Relaxed crystal structures

BaGeO3 (P63/mmc), relaxed in r2SCAN:
{"group": "P6_3/mmc", "cell": {"a": 5.646, "c": 9.265}, "sites": [["Ba", "2a", 0, 0, 0], ["Ba", "2c", "1/3", "2/3", 0.25], ["Ge", "4f", "1/3", "2/3", 0.6125], ["O", "6g", 0.5, 0, 0], ["O", "6h", 0.1859, 0.3718, 0.75]]}

RaAs2O6 (Fd-3m), relaxed in r2SCAN:
{"group": "Fd-3m", "origin": 2, "cell": {"a": 9.555}, "sites": [["Ra", "8b", 0.375, 0.375, 0.375], ["As", "16c", 0, 0, 0], ["O", "48f", 0.3233, 0.125, 0.125]]}

BaAs2O6 (I4122), relaxed in r2SCAN:
{"group": "I4_122", "cell": {"a": 7.643, "c": 8.267}, "sites": [["Ba", "4b", 0, 0, 0.5], ["As", "8e", 0.1248, 0.8752, 0], ["O", "8d", 0.1129, 0.1129, 0], ["O", "16g", 0.1352, 0.8659, 0.2243]]}

BaCoO3 (P63/mmc), relaxed in r2SCAN:
{"group": "P6_3/mmc", "cell": {"a": 5.591, "c": 9.088}, "sites": [["Ba", "2a", 0, 0, 0], ["Ba", "2c", "1/3", "2/3", 0.25], ["Co", "4f", "1/3", "2/3", 0.6125], ["O", "6g", 0.5, 0, 0], ["O", "6h", 0.1905, 0.381, 0.75]]}

Ba3Sb4O13 (R3m), relaxed in r2SCAN:
{"group": "R3m", "cell": {"a": 7.524, "c": 18.41}, "sites": [["Ba", "9b", 0.1701, 0.8299, 0.331], ["Sb", "3a", 0, 0, -0.001], ["Sb", "9b", 0.8335, 0.1665, 0.1656], ["O", "9b", 0.1266, 0.8734, 0.1878], ["O", "9b", 0.8731, 0.1269, 0.0595], ["O", "9b", 0.8748, 0.1252, 0.8096], ["O", "9b", 0.1266, 0.8734, 0.9382], ["O", "3a", 0, 0, 0.3593]]}

BaV2O6 (Fd-3m), relaxed in r2SCAN:
{"group": "Fd-3m", "origin": 2, "cell": {"a": 9.761}, "sites": [["Ba", "8b", 0.375, 0.375, 0.375], ["V", "16c", 0, 0, 0], ["O", "48f", 0.3172, 0.125, 0.125]]}
